Relaxed structures: P4/nmm PrSF(001) on Fd-3m Si(100)

1 cell of PrSF(001) on 1 of Si(100), with [010] along [011]; the film is strained by −3.3% and −3.3% in the plane and +3.7% along its normal. The learned potential PET-MAD placed the film on the substrate, for up to three pairs of terminations. DFT then relaxed up to 6 Å on each side of the interface, with the rest of the substrate held and the rest of the film rigid, and the same atoms of each slab alone.

The interface (6 F, 2 H, 6 Pr, 6 S and 17 Si atoms), relaxed in r2SCAN+rVV10:
37
Lattice="3.8403 0 0 0 3.8403 0 0 0 60.48" pbc="T T F"
H 1.923 1.659 7.877
H 1.915 3.691 9.026
Si 1.92 2.223 9.25
Si 3.839 1.895 10.541
Si 0 3.818 11.898
Si 1.92 0.002 13.254
Si 1.92 1.92 14.609
Si 0 1.92 15.966
Si 0 0 17.324
Si 1.92 0 18.682
Si 1.92 1.92 20.04
Si 0 1.92 21.397
Si 0 0 22.755
Si 1.92 0 24.113
Si 1.92 1.92 25.471
Si 0.004 1.894 26.84
Si 3.836 3.81 28.209
Si 1.916 3.758 29.596
Si 2.502 1.831 30.859
S 1.402 2.513 32.773
Pr 3.333 0.646 33.73
F 1.435 0.583 35.346
F 3.365 2.513 35.365
Pr 1.442 2.504 37.005
S 3.362 0.583 37.922
S 1.442 2.502 39.994
Pr 3.362 0.582 40.918
F 1.442 0.583 42.548
F 3.362 2.503 42.55
Pr 1.442 2.502 44.181
S 3.362 0.583 45.103
S 1.442 2.502 47.176
Pr 3.361 0.581 48.123
F 1.447 0.583 49.795
F 3.361 2.501 49.797
Pr 1.439 2.503 51.481
S 3.359 0.587 52.49

The strained slab of P4/nmm PrSF(001) alone (6 F, 6 Pr and 6 S atoms), relaxed in r2SCAN+rVV10:
18
Lattice="3.8403 0 0 0 3.8403 0 0 0 33.6" pbc="T T F"
S 1.469 2.445 6.978
Pr 3.388 0.527 7.983
F 1.472 0.519 9.617
F 3.389 2.435 9.615
Pr 1.473 2.43 11.247
S 3.393 0.512 12.172
S 1.473 2.432 14.244
Pr 3.392 0.511 15.168
F 1.473 0.512 16.798
F 3.393 2.432 16.8
Pr 1.472 2.432 18.431
S 3.393 0.512 19.354
S 1.473 2.432 21.426
Pr 3.392 0.51 22.373
F 1.477 0.512 24.045
F 3.392 2.43 24.047
Pr 1.469 2.432 25.731
S 3.39 0.516 26.74
